Relaxed crystal structures

Mg3CrS4 (I4/mcm), relaxed in r2SCANh:
{"group": "I4/mcm", "cell": {"a": 7.357, "c": 10.275}, "sites": [["Cr", "4d", 0, 0.5, 0], ["Mg", "4c", 0, 0, 0], ["Mg", "8e", 0.25, 0.25, 0.25], ["S", "4a", 0, 0, 0.25], ["S", "4b", 0, 0.5, 0.25], ["S", "8h", 0.2363, 0.7363, 0]]}
